Relaxed surfaces of TiN4O12 (P21/c)

Miller indices refer to the conventional cell with roughly a = 7.8 Å, b = 13.6 Å, c = 10.3 Å, beta = 125.0°. A slab's termination, or an adsorbate's site, needn't be the most stable one. Unless it was free, the lattice is the bulk crystal's, which may come from another functional.

A (011) slab (32 N, 96 O and 8 Ti atoms), relaxed in r2SCAN+rVV10:
136
Lattice="7.6056 0 0 1.9088 15.5865 0 0 0 28.2339" pbc="T T F"
O 6.972 2.213 7.382
O 0.83 0.608 7.709
O 2.183 6.072 7.692
O 7.782 7.918 7.673
O 1.583 3.975 7.862
O 2.815 8.517 7.859
O 6.084 11.809 7.888
N 7.604 1.529 8.11
O 5.704 8.365 8.213
N 1.582 5.092 8.261
N 6.808 8.063 8.52
O 3.445 10.529 8.45
N 2.777 9.558 8.603
O 8.807 12.609 8.611
O 3.094 13.703 8.684
O 5.071 15.3 8.804
O 4.641 1.321 8.95
O 4.231 4.427 8.907
N 1.853 13.543 8.95
Ti 1.55 7.441 9.126
N 6.171 11.656 9.055
N 3.571 0.866 9.19
O 0.967 5.479 9.337
O 7.566 1.581 9.393
O 1.927 9.419 9.575
O 6.849 10.718 9.626
O 8.984 14.54 9.637
Ti 3.17 15.572 9.62
O 7.201 7.838 9.722
O 2.662 1.489 9.879
N 4.82 4.264 9.925
O 5.597 12.412 9.941
O 6.068 3.998 10.007
O 3.357 7.031 10.046
O 4.267 4.333 11.099
N 2.846 7.079 11.242
O 1.587 7.301 11.208
O 3.897 14.424 11.164
O 4.947 9.788 11.34
Ti 6.311 11.33 11.538
O 8.099 12.365 11.541
O 0.746 0.521 11.563
O 7.978 3.375 11.565
O 5.614 1.9 11.678
O 6.736 5.796 11.86
O 7.637 9.754 11.853
N 4.002 10.445 11.943
Ti 6.027 3.879 12.09
N 3.323 15.138 12.084
O 3.481 6.938 12.234
O 2.927 9.994 12.166
N 7.596 13.392 12.164
O 4.381 11.625 12.267
O 6.346 13.24 12.386
O 8.231 14.341 12.486
N 4.722 1.811 12.621
O 4.042 0.854 12.794
N 0.71 3.125 12.775
N 6.109 6.248 12.901
O 1.773 2.722 13.112
N 7.609 9.896 13.126
O 3.402 14.923 13.245
O 4.667 2.888 13.312
O 6.158 7.367 13.281
O 5.424 5.315 13.465
O 6.733 10.788 13.48
O 7.339 3.36 13.601
O 8.3 9.312 13.894
O 1.215 6.274 14.34
O 2.176 12.226 14.633
O 2.782 4.798 14.754
O 4.09 10.272 14.769
O 4.848 12.698 14.922
O 6.113 0.664 14.989
O 3.356 8.219 14.953
N 1.906 5.691 15.108
O 7.741 12.864 15.122
N 3.405 9.338 15.333
O 5.473 14.732 15.44
N 8.805 12.461 15.459
N 4.792 13.775 15.613
O 1.283 1.246 15.747
O 3.168 2.347 15.848
O 5.133 3.962 15.967
O 6.034 8.649 16
N 6.192 0.449 16.15
N 1.919 2.195 16.07
O 6.587 5.593 16.068
Ti 3.487 11.708 16.144
N 5.513 5.141 16.291
O 1.877 5.833 16.381
O 2.779 9.79 16.373
O 3.9 13.686 16.556
O 1.415 3.222 16.693
Ti 3.203 4.256 16.696
O 1.536 12.212 16.669
O 8.768 15.066 16.671
O 4.567 5.799 16.894
O 7.927 8.286 17.026
N 6.669 8.507 16.992
O 5.618 1.162 17.07
O 5.247 11.253 17.135
O 6.158 8.555 18.188
O 3.447 11.589 18.227
O 3.917 3.175 18.293
N 4.694 11.323 18.309
O 6.853 14.097 18.355
O 2.314 7.749 18.512
Ti 6.344 0.014 18.614
O 0.531 1.047 18.597
O 2.665 4.869 18.608
O 7.587 6.167 18.659
O 1.948 14.006 18.84
O 8.548 10.108 18.897
N 5.944 14.721 19.044
Ti 7.964 8.145 19.107
N 3.343 3.931 19.179
N 7.661 2.043 19.284
O 5.283 11.16 19.327
O 4.873 14.266 19.284
O 4.444 0.286 19.43
O 6.421 1.884 19.55
O 0.707 2.977 19.622
N 6.737 6.028 19.631
N 2.707 7.523 19.714
O 6.069 5.057 19.784
O 3.811 7.221 20.021
N 7.933 10.495 19.973
N 1.91 14.057 20.124
O 3.43 3.778 20.346
O 6.7 7.069 20.375
O 7.931 11.611 20.372
O 7.332 9.514 20.542
O 8.685 14.978 20.525
O 1.732 7.669 20.561
O 2.542 13.374 20.852

A (001) slab (32 N, 96 O and 8 Ti atoms), relaxed in r2SCAN+rVV10:
136
Lattice="7.6056 0 0 0 13.2315 0 0 0 33.3768" pbc="T T F"
O 4.265 13.047 7.249
N 4.341 12.359 8.206
O 5.015 11.266 8.28
O 6.96 0.211 8.379
O 1.219 1.158 9.014
N 7.584 0.868 9.145
O 3.046 9.682 9.28
O 3.741 12.61 9.336
O 0.835 3.808 9.429
O 5.702 9.319 9.743
O 3.165 2.494 9.942
O 6.945 5.335 9.935
O 0.963 9.606 9.965
N 2.069 10.019 10.069
O 7.084 1.389 10.226
N 7.585 4.386 10.226
Ti 4.411 10.89 10.229
Ti 1.256 2.304 10.761
O 6.21 11.764 10.765
N 3.56 3.29 10.865
O 4.628 3.807 10.903
N 5.694 8.863 10.94
O 2.461 10.851 10.964
O 6.405 8.001 11.345
O 7.534 3.777 11.357
O 1.994 0.541 11.518
O 1.432 6.538 11.51
O 4.825 9.481 11.68
O 2.639 3.473 11.764
N 5.7 12.356 11.806
O 4.444 12.141 11.902
N 1.477 7.3 12.415
O 2.116 8.418 12.394
O 4.134 6.412 12.494
O 6.335 13.007 12.569
N 1.405 0.683 12.665
O 0.725 1.776 12.7
O 6.011 5.526 13.179
N 4.762 5.776 13.276
O 0.212 10.126 13.354
O 5.601 2.878 13.531
O 0.894 7.12 13.557
O 1.479 13.142 13.558
O 2.896 10.41 13.783
O 4.044 1.395 13.965
O 0.362 4.214 14.161
N 6.864 9.878 14.201
O 5.793 10.387 14.154
N 4.729 2.302 14.305
O 4.247 5.237 14.342
Ti 1.562 8.909 14.338
Ti 6.027 4.353 14.907
O 3.348 8.038 14.896
N 2.862 10.959 14.939
O 1.802 2.886 15.135
N 0.727 3.386 15.068
O 7.232 9.03 15.088
O 3.551 11.86 15.288
O 4.697 2.854 15.461
O 6.176 0.092 15.633
O 6.728 6.12 15.698
O 1.981 10.388 15.707
O 7.374 3.148 15.912
N 2.838 7.489 15.961
O 1.589 7.734 16.064
O 6.91 11.471 16.538
N 6.236 12.568 16.542
O 1.288 0.233 16.641
O 3.469 6.848 16.736
O 5.452 4.856 16.839
N 6.126 5.953 16.834
O 3.169 1.118 17.313
N 1.919 0.873 17.415
O 4.989 9.764 17.464
O 2.776 3.772 17.67
O 6.187 6.707 17.744
O 5.634 12.735 17.679
O 0.06 9.47 17.916
O 1.206 5.244 18.089
O 2.956 9.502 18.242
O 5.131 2.414 18.289
N 4.03 10.002 18.309
N 1.896 4.344 18.438
O 1.409 1.422 18.48
Ti 6.335 10.969 18.47
Ti 3.195 2.293 19.039
O 0.511 11.853 19.035
N 0.028 8.917 19.071
N 5.499 3.263 19.176
O 6.569 3.772 19.223
O 4.395 10.83 19.216
O 0.713 8.01 19.412
O 1.862 3.794 19.594
O 3.863 0.504 19.82
O 3.278 6.527 19.819
O 6.762 9.493 19.845
O 4.545 3.511 20.023
N 7.601 12.391 20.101
O 6.352 12.142 20.198
N 3.353 7.299 20.712
O 4.033 8.391 20.677
O 6.027 6.392 20.808
O 0.623 13.028 20.883
N 3.28 0.684 20.962
O 2.641 1.802 20.983
O 0.313 5.525 21.475
N 6.662 5.74 21.571
O 2.118 10.089 21.612
O 7.538 2.866 21.697
O 2.763 7.156 21.859
O 3.325 13.154 21.867
O 5.958 1.385 22.032
O 4.828 10.393 22.02
N 6.669 2.248 22.437
O 2.296 4.235 22.412
N 1.197 9.906 22.512
O 0.129 10.423 22.474
O 6.153 5.148 22.611
Ti 3.501 8.92 22.616
Ti 0.347 4.274 23.147
O 5.279 8.004 23.151
N 4.778 11.002 23.15
N 2.688 3.403 23.308
O 3.794 2.991 23.412
O 1.592 9.11 23.435
O 5.418 11.951 23.442
O 6.661 2.703 23.633
O 3.922 10.424 23.948
O 1.016 5.994 24.041
O 1.712 3.066 24.097
N 4.778 7.484 24.232
O 3.538 7.774 24.363
O 5.403 6.826 24.998
O 7.348 4.65 25.097
N 0.416 5.743 25.17
O 0.492 6.432 26.128

A (010) slab (16 N, 48 O and 4 Ti atoms), relaxed in r2SCAN+rVV10:
68
Lattice="7.6056 0 0 1.9088 8.2381 0 0 0 28.1495" pbc="T T F"
O 6.162 3.171 7.332
O 6.106 6.221 7.488
O 6.779 1.164 7.976
N 6.107 2.268 8.094
N 6.697 6.97 8.188
O 7.935 6.86 8.508
O 6.164 8.025 8.738
O 1.297 3.6 8.776
O 5.368 2.246 9.151
Ti 5.989 0.333 9.691
N 1.934 3.913 9.729
O 2.234 7.844 9.876
O 2.791 3.129 10.311
O 6.543 4.655 10.273
O 1.863 5.047 10.321
O 4.532 5.468 10.594
N 0.672 0.534 10.687
N 5.486 4.612 10.811
O 7.309 1.374 10.898
O 1.741 0.621 11.197
O 4.624 0.878 11.168
O 7.482 7.209 11.183
O 5.134 3.721 11.662
N 6.586 7.971 11.737
Ti 3.194 4.472 11.819
O 2.628 6.405 12.335
O 5.901 7.626 12.644
O 1.41 3.88 12.671
O 3.182 2.731 12.969
N 1.93 2.818 13.215
N 3.279 6.376 13.445
O 3.875 5.235 13.602
O 6.189 0.97 13.929
O 1.309 2.034 13.852
O 3.325 7.268 14.22
O 8.206 6.204 14.297
O 5.64 3.003 14.547
N 6.235 1.862 14.704
N 7.584 5.42 14.935
O 6.333 5.507 15.18
O 3.613 0.612 15.506
O 8.104 4.358 15.478
O 6.887 1.834 15.815
Ti 6.321 3.766 16.331
N 2.928 0.268 16.412
O 4.381 4.517 16.487
O 2.032 1.029 16.967
O 4.89 7.36 16.981
O 7.774 7.617 16.952
N 4.028 3.626 17.338
O 2.205 6.864 17.252
N 8.842 7.704 17.462
O 4.982 2.77 17.555
O 7.651 3.191 17.828
O 6.724 5.11 17.839
O 2.971 3.583 17.876
O 7.28 0.394 18.274
N 7.58 4.325 18.421
Ti 3.526 7.905 18.459
O 4.147 5.992 18.999
O 3.351 0.213 19.412
O 8.217 4.638 19.373
O 1.58 1.378 19.641
N 2.818 1.268 19.962
N 3.407 5.97 20.055
O 2.736 7.074 20.174
O 3.408 2.018 20.661
O 3.352 5.067 20.818

A (110) slab (32 N, 96 O and 8 Ti atoms), relaxed in r2SCAN+rVV10:
136
Lattice="10.016 0 0 4.3258 14.6357 0 0 0 27.4478" pbc="T T F"
O 5.793 3.054 7.444
O 4.634 10.044 7.366
O 4.779 6.178 7.665
O 9.723 6.909 8.013
O 7.803 3.215 8.313
N 6.524 3.431 8.294
N 4.908 10.408 8.46
O 10.959 11.263 8.564
N 9.207 6.057 8.655
N 4.251 6.162 8.725
O 6.081 10.852 8.807
O 3.04 5.74 8.929
O 9.773 4.961 9.012
O 7.985 6.119 9.096
O 6.158 4.117 9.321
O 4.098 10.412 9.456
N 10.829 11.802 9.61
O 4.794 6.559 9.82
O 5.212 1.5 9.917
Ti 8.099 4.298 10.047
O 1.584 0.071 10.054
O 9.685 12.197 10.088
O 9.535 2.814 10.342
N 5.801 13.559 10.322
O 10.859 8.986 10.369
O 11.789 12.089 10.414
O 4.666 12.922 10.363
O 6.715 0.008 10.489
N 5.529 0.539 10.54
O 11.197 6.836 10.582
N 11.574 8.064 10.578
O 6.78 12.771 10.594
O 2.825 8.163 10.83
Ti 5.552 11.113 10.78
O 1.898 4.427 11.012
Ti 3.106 6.123 10.95
N 8.791 2.15 11.142
O 5.79 9.09 11.089
O 7.488 10.377 11.077
N 7.08 9.162 11.19
O 7.621 2.706 11.277
N 2.87 3.662 11.346
O 3.999 4.303 11.343
O 9.084 14.529 11.327
O 7.79 8.229 11.357
O 6.908 5.262 11.458
O 2.764 2.516 11.642
O 9.116 1.158 11.705
O 9.024 5.148 11.679
Ti 10.536 13.078 11.742
O 3.859 10.817 11.963
N 7.902 5.502 12.23
O 4.528 6.758 12.333
O 12.44 13.293 12.553
O 10.611 11.269 12.745
O 8.812 12.417 12.704
O 5.685 11.539 12.8
O 2.585 6.128 12.95
O 10.283 7.916 12.984
N 4.443 11.227 13.025
O 1.617 0.093 13.12
N 9.359 11.325 13.09
O 7.823 5.971 13.318
N 3.755 6.553 13.329
O 10.417 3.316 13.358
O 10.75 14.262 13.411
N 12.03 14.067 13.496
O 8.799 10.461 13.682
O 5.543 4.174 13.766
O 3.592 0.374 14.037
N 2.312 0.568 13.952
N 10.586 8.083 14.119
O 6.518 8.665 14.13
O 3.925 11.32 14.09
O 12.725 14.542 14.328
N 4.983 3.311 14.358
N 9.898 3.408 14.422
O 4.059 6.72 14.464
O 11.757 8.508 14.498
O 8.656 3.097 14.648
O 5.529 2.218 14.744
O 3.731 3.367 14.702
O 1.902 1.343 14.895
O 9.814 7.877 15.115
N 6.44 9.133 15.218
O 10.483 3.818 15.485
Ti 3.806 1.558 15.705
O 5.226 13.478 15.743
O 5.318 9.488 15.769
O 11.578 12.12 15.806
O 7.433 9.373 15.99
O 5.258 0.107 16.12
O 6.551 6.407 16.09
O 10.343 10.332 16.105
N 11.472 10.974 16.102
O 6.72 11.93 16.171
N 7.262 5.474 16.258
N 5.551 12.486 16.306
O 6.854 4.259 16.371
O 8.552 5.545 16.358
O 12.444 10.209 16.436
Ti 11.236 8.513 16.498
O 11.517 6.472 16.618
Ti 8.79 3.523 16.668
O 7.562 1.865 16.854
N 2.768 6.572 16.869
O 3.144 7.8 16.865
N 8.813 14.097 16.908
O 2.553 2.547 17.034
O 7.627 14.628 16.959
N 8.541 1.076 17.126
O 9.676 1.713 17.085
O 3.483 5.65 17.079
O 4.807 11.821 17.106
O 4.657 2.439 17.359
Ti 6.243 10.338 17.4
O 12.758 14.565 17.394
O 9.13 13.136 17.531
O 9.548 8.076 17.627
N 3.513 2.834 17.838
O 10.244 4.224 17.992
O 8.184 10.519 18.127
O 6.357 8.517 18.352
O 4.569 9.675 18.436
O 11.302 8.896 18.519
O 8.26 3.784 18.641
N 10.091 8.474 18.723
N 5.135 8.578 18.792
O 3.383 3.373 18.884
N 9.434 4.227 18.987
O 6.539 11.421 19.135
N 7.818 11.204 19.153
O 4.619 7.727 19.434
O 9.562 8.457 19.783
O 8.548 11.582 20.004
O 9.707 4.592 20.082

A (100) slab (32 N, 96 O and 8 Ti atoms), relaxed in r2SCAN+rVV10:
136
Lattice="10.016 0 0 0 13.2315 0 0 0 30.8278" pbc="T T F"
O 0.552 2.983 7.307
O 5.56 3.633 7.307
N 5.02 3.192 8.264
N 0.012 3.423 8.264
O 1.531 0.051 8.457
O 6.539 6.564 8.457
O 8.814 3.121 8.619
O 3.806 3.494 8.619
N 2.265 0.754 9.064
O 5.55 2.361 9.088
O 0.542 4.255 9.088
N 7.273 5.862 9.064
O 3.537 0.541 9.203
O 8.545 6.075 9.203
O 1.91 1.834 9.668
O 6.918 4.782 9.668
Ti 3.848 2.279 10.275
Ti 8.856 4.337 10.275
O 7.682 2.807 11.074
O 2.674 3.808 11.074
O 5.239 1.062 11.235
O 0.231 5.554 11.235
O 5.875 6.854 11.335
O 0.867 12.994 11.335
O 9.783 2.891 11.418
O 4.775 3.725 11.418
N 8.668 2.295 11.712
N 3.66 4.321 11.712
O 3.305 1.404 12.067
O 8.313 5.211 12.067
O 2.205 8.01 12.123
O 7.213 11.837 12.123
N 4.465 0.836 12.227
N 9.473 5.779 12.227
N 6.176 7.468 12.307
N 1.168 12.38 12.307
O 8.585 1.402 12.491
O 3.577 5.214 12.491
O 7.356 7.982 12.493
O 2.348 11.865 12.493
N 2.083 8.923 12.865
N 7.09 10.924 12.865
O 0.943 9.49 13.146
O 5.951 10.357 13.146
O 4.758 0.2 13.184
O 9.766 6.416 13.184
O 5.393 7.718 13.285
O 0.385 12.13 13.285
O 3.048 9.503 13.485
O 8.056 10.344 13.485
O 6.277 2.845 13.651
O 1.269 3.771 13.651
Ti 6.825 8.878 14.281
Ti 1.817 10.969 14.281
N 0.716 3.256 14.566
N 5.724 3.359 14.566
O 2.329 6.734 14.816
O 7.337 13.113 14.816
O 4.482 3.135 14.878
O 9.49 3.481 14.878
O 8.737 8.364 14.915
O 3.729 11.483 14.915
O 7.065 7.103 15.296
O 2.057 12.744 15.296
N 8.045 0.647 15.376
O 1.26 2.422 15.373
O 6.268 4.193 15.373
N 3.037 5.969 15.376
O 9.323 0.488 15.532
O 4.315 6.128 15.532
N 8.343 7.263 15.452
O 5.112 9.038 15.455
O 0.104 10.809 15.455
N 3.335 12.584 15.452
O 7.651 1.748 15.913
O 2.643 4.867 15.913
O 4.043 0.118 16.012
O 9.051 6.498 16.012
O 1.89 9.75 15.95
O 6.898 10.097 15.95
N 5.656 9.872 16.261
N 0.648 9.975 16.261
Ti 9.563 2.263 16.547
Ti 4.555 4.353 16.547
O 0.096 9.461 17.177
O 5.104 10.387 17.177
O 3.324 2.887 17.343
O 8.332 3.728 17.343
O 0.979 1.102 17.543
O 5.987 5.514 17.543
O 1.614 6.816 17.643
O 6.622 13.031 17.643
O 5.429 2.874 17.682
O 0.421 3.742 17.682
N 4.29 2.308 17.962
N 9.298 4.308 17.962
O 9.033 1.367 18.334
O 4.025 5.249 18.334
O 7.804 8.017 18.337
O 2.796 11.83 18.337
N 0.196 0.852 18.521
N 5.204 5.764 18.521
N 1.907 7.452 18.6
N 6.915 12.395 18.6
O 4.168 1.394 18.704
O 9.176 5.221 18.704
O 3.068 8.02 18.761
O 8.076 11.827 18.761
N 7.721 8.911 19.116
N 2.713 10.937 19.116
O 6.605 9.506 19.41
O 1.597 10.341 19.41
O 0.497 0.238 19.493
O 5.505 6.378 19.493
O 1.133 7.678 19.593
O 6.141 12.17 19.593
O 8.706 9.423 19.753
O 3.698 10.424 19.753
Ti 2.524 8.894 20.552
Ti 7.532 10.953 20.552
O 4.462 8.449 21.159
O 9.47 11.398 21.159
O 2.835 7.156 21.625
O 7.843 12.691 21.625
O 0.823 8.977 21.739
O 5.831 10.87 21.739
N 4.107 7.369 21.764
N 9.115 12.478 21.764
O 7.574 9.737 22.209
O 2.566 10.11 22.209
O 4.841 6.667 22.371
O 9.849 13.18 22.371
N 1.352 9.808 22.564
N 6.36 10.039 22.564
O 5.821 9.599 23.521
O 0.813 10.249 23.521

A (11-1) slab (32 N, 96 O and 8 Ti atoms), relaxed in r2SCAN+rVV10 with the first 69 atoms held:
136
Lattice="8.4563 0 0 -1.7168 15.1648 0 0 0 30.4577" pbc="T T F"
O 0.302 3.887 11.836
N 1.863 7.306 12.004
O 1.73 8.587 11.982
O 7.188 2.48 12.169
O 4.261 13.476 12.178
N 4.033 10.24 12.333
O 4.765 4.727 12.405
O 0.216 10.545 12.581
O 3.068 11.036 12.61
O 0.891 6.751 12.658
O 6.747 7.335 12.87
O 1.438 1.654 13.047
O 4.34 9.297 12.985
O 7.061 11.96 13.028
Ti -0.022 8.543 13.101
N -0.898 10.886 13.114
N 0.898 0.659 13.686
Ti 0.022 3.001 13.699
O 4.116 2.248 13.815
O 7.018 9.891 13.753
O -0.321 14.75 13.772
O 1.709 4.209 13.93
O 7.565 4.793 14.142
O 5.388 0.508 14.19
O 8.24 0.999 14.22
O 3.691 6.818 14.395
N 4.423 1.305 14.467
O 1.269 9.065 14.631
O 2.479 13.234 14.622
O 6.726 2.958 14.818
N 6.594 4.238 14.796
O -0.302 7.658 14.964
O 5.079 13.719 15.01
N 1.91 3.821 15.131
O 0.619 12.221 15.201
O 5.705 4.829 15.307
N 4.189 7.306 15.356
O 5.302 7.939 15.367
N 1.507 12.966 15.437
O 0.997 2.977 15.519
N 0.663 8.31 15.498
O 3.818 0.96 15.564
O 2.813 4.173 15.815
Ti 3.392 14.548 15.919
O 6.183 12.132 16.026
N 5.279 12.899 15.968
O 4.089 10.08 16.374
O 3.648 7.282 16.538
O 1.64 13.617 16.541
O 0.97 8.246 16.643
O -0.97 14.843 16.622
O 6.525 0.643 16.727
O 6.817 9.473 16.724
O 4.367 13.009 16.891
O 2.274 10.958 17.239
Ti 5.064 8.542 17.346
N 3.177 10.19 17.297
O 7.36 3.752 17.45
O 0.719 4.948 17.746
O 6.355 6.965 17.701
N 6.949 10.123 17.828
N -0.663 14.78 17.766
N 5.984 0.619 17.909
O 3.154 15.15 17.898
O 4.468 3.095 17.958
N -0.193 4.104 18.134
O -0.619 10.868 18.064
O 3.377 9.37 18.255
O 3.447 4.967 18.447
O 2.305 6.024 7.501
O 3.639 4.309 7.784
O 2.248 10.095 8.038
O 2.406 1.857 8.079
N 2.646 5.062 8.101
O 5.043 2.29 8.458
O 0.566 0.805 8.656
N 1.467 1.524 8.916
N 2.615 10.772 8.936
O 3.672 11.504 8.922
O 2.057 4.632 9.18
O 6.151 0.639 9.37
N 5.256 1.417 9.371
Ti 3.37 3.07 9.432
O 2.405 13.685 9.868
O 1.653 2.084 10.061
O 1.993 10.868 10.076
O 7.48 3.304 10.158
O 4.364 1.489 10.315
O 4.78 4.322 10.253
O 5.126 13.098 10.267
O 0.546 14.535 10.666
N 1.465 13.789 10.762
O 5.718 7.302 10.937
Ti 3.372 12.166 10.874
O 4.647 10.586 11.243
N 7.791 3.236 11.301
O -0.944 8.522 11.271
O 3.17 3.585 11.438
N 4.264 4.248 11.443
N 5.228 13.768 11.359
O 2.747 6.715 11.483
N 6.587 7.682 11.646
O 6.085 14.55 11.594
O 1.655 12.986 11.739
O 2.014 0.266 18.305
N 3.576 3.688 18.465
O 5.981 9.854 18.646
O -1.273 14.022 18.629
N 5.749 6.617 18.798
O 6.483 1.102 18.872
O 2.6 3.131 19.113
O 1.936 6.924 19.055
O 4.783 7.415 19.071
O -0.002 3.725 19.34
O 6.054 5.673 19.448
Ti 1.691 4.92 19.568
N 0.839 7.273 19.617
O 0.362 8.359 19.566
O 1.461 13.255 19.608
O 0.293 6.275 20.246
N 0.902 12.237 20.196
Ti -0.018 14.563 20.183
O 1.386 11.159 20.253
O 3.351 0.651 20.461
O 0.722 1.163 20.545
O -0.228 12.566 20.715
O 3.002 5.41 21.072
N 8.221 0.6 21.224
O 6.657 14.488 21.262
O 1.401 4.047 21.431
N 3.424 0.389 21.714
O 7.337 1.194 21.739
N 2.416 4.648 21.948
O 0.804 14.683 22.067
O 4.201 0.876 22.465
O 2.775 4.525 23.069

A (10-1) slab (32 N, 96 O and 8 Ti atoms), relaxed in r2SCAN+rVV10:
136
Lattice="8.4563 0 0 0 13.2315 0 0 0 32.5087" pbc="T T F"
O 7.768 7.937 7.466
O 5.938 6.732 7.622
O 7.617 12.028 7.57
O 0.545 10.342 7.767
N 6.77 7.413 8.12
N 7.93 10.993 8.052
O 1.927 8.271 8.269
O 2.774 6.306 8.741
N 1.947 7.137 8.881
O 7.224 10.365 8.947
Ti 0.119 8.827 9.13
O 7.514 2.527 9.263
O 6.814 7.728 9.363
O 0.922 7.023 9.675
N 7.842 3.099 10.247
O 0.4 3.884 10.34
O 1.323 10.031 10.319
O 3.697 8.088 10.917
O 4.065 12.041 11.101
O 8.125 8.986 11.171
O 5.233 9.627 11.157
O 7.213 3.011 11.383
N 0.609 9.828 11.385
N 4.159 9.016 11.494
O 2.249 13.218 11.473
O 6.732 11.646 11.61
O 7.629 5.969 11.703
O 1.784 5.347 11.89
N 3.142 12.548 11.868
O 7.827 0.2 12.243
Ti 0.079 4.242 12.362
O 0.808 10.378 12.419
N 6.922 12.673 12.361
O 3.617 9.552 12.547
O 1.473 2.741 12.581
N 6.657 5.895 12.561
O 5.774 6.681 12.637
Ti 5.007 11.073 12.644
O 4.154 3.75 12.785
N 1.955 5.731 13.098
O 3.33 12.222 13.095
O 6.783 4.86 13.312
O 5.998 12.773 13.262
O 2.84 6.432 13.467
N 0.904 2.261 13.647
O 6.33 9.852 13.658
N 4.429 3.242 13.821
O 8.267 2.874 13.906
O 1.035 5.257 13.886
O 5.382 2.402 13.992
O 1.361 1.378 14.294
O 4.762 10.858 14.702
O 0.744 8.09 14.836
N 5.755 10.057 14.806
O 0.335 11.901 14.812
O 3.8 3.482 14.933
O 7.38 6.9 15.126
O 1.953 10.444 15.063
O 3.464 8.423 15.441
N 0.84 10.993 15.385
O 4.171 0.506 15.601
N 8.286 7.524 15.57
O 6.771 1.119 15.695
O 6.115 9.554 15.819
O 4.466 6.524 15.859
Ti 5.085 2.298 16.051
O 6.494 3.794 16.09
N 3.592 7.297 16.054
O 0.31 10.41 16.418
N 3.211 0.681 16.455
Ti 1.719 8.914 16.458
O 2.337 13.139 16.65
O 0.689 2.939 16.689
O 0.033 7.734 16.814
N 6.974 0.908 16.939
O 2.633 7.122 16.908
O 3.339 1.807 17.067
N 5.963 4.377 17.124
O 7.88 0.284 17.383
O 4.851 3.828 17.446
O 3.003 10.098 17.575
O 6.059 1.474 17.673
N 1.049 3.441 17.703
O 6.469 5.285 17.697
O 2.042 4.242 17.807
O 5.442 7.994 18.215
O 1.422 9.017 18.517
O 6.993 9.49 18.603
O 5.768 11.873 18.623
N 2.374 9.858 18.687
O 0.474 3.237 18.851
N 5.899 8.877 18.862
O 3.964 13.048 19.042
O 0.806 6.157 19.246
O 0.021 11.476 19.197
O 3.473 5.606 19.414
N 4.848 12.347 19.411
O 2.65 10.366 19.724
O 1.03 0.065 19.871
Ti 1.796 4.457 19.865
O 5.33 9.356 19.927
N 0.147 12.511 19.948
O 3.186 2.936 19.962
O 5.995 3.762 20.089
N 8.338 6.057 20.148
Ti 6.725 10.858 20.147
O 7.433 6.815 20.265
N 3.662 5.932 20.64
O 5.019 11.963 20.618
O 7.631 12.585 20.806
O 0.071 5.03 20.899
N 2.644 2.4 21.015
O 4.554 6.602 21.036
N 6.195 3.213 21.124
O 8.047 9.627 21.126
O 7.135 2.37 21.338
O 1.571 3.012 21.352
O 2.738 5.425 21.408
O 3.107 1.472 21.592
O 5.481 3.415 22.19
O 6.403 10.5 22.169
N 7.418 9.715 22.262
O 5.881 0.407 22.834
O 8.446 1.112 23.146
O 7.745 9.143 23.245
Ti 6.685 2.211 23.378
N 4.856 0.522 23.628
O 8.036 3.749 23.562
O 4.029 12.921 23.768
O 4.877 1.655 24.239
N 0.033 0.797 24.389
N 7.33 4.377 24.457
O 6.258 3.727 24.742
O 0.865 0.116 24.887
O 7.643 5.412 24.939
O 7.492 1.322 25.043
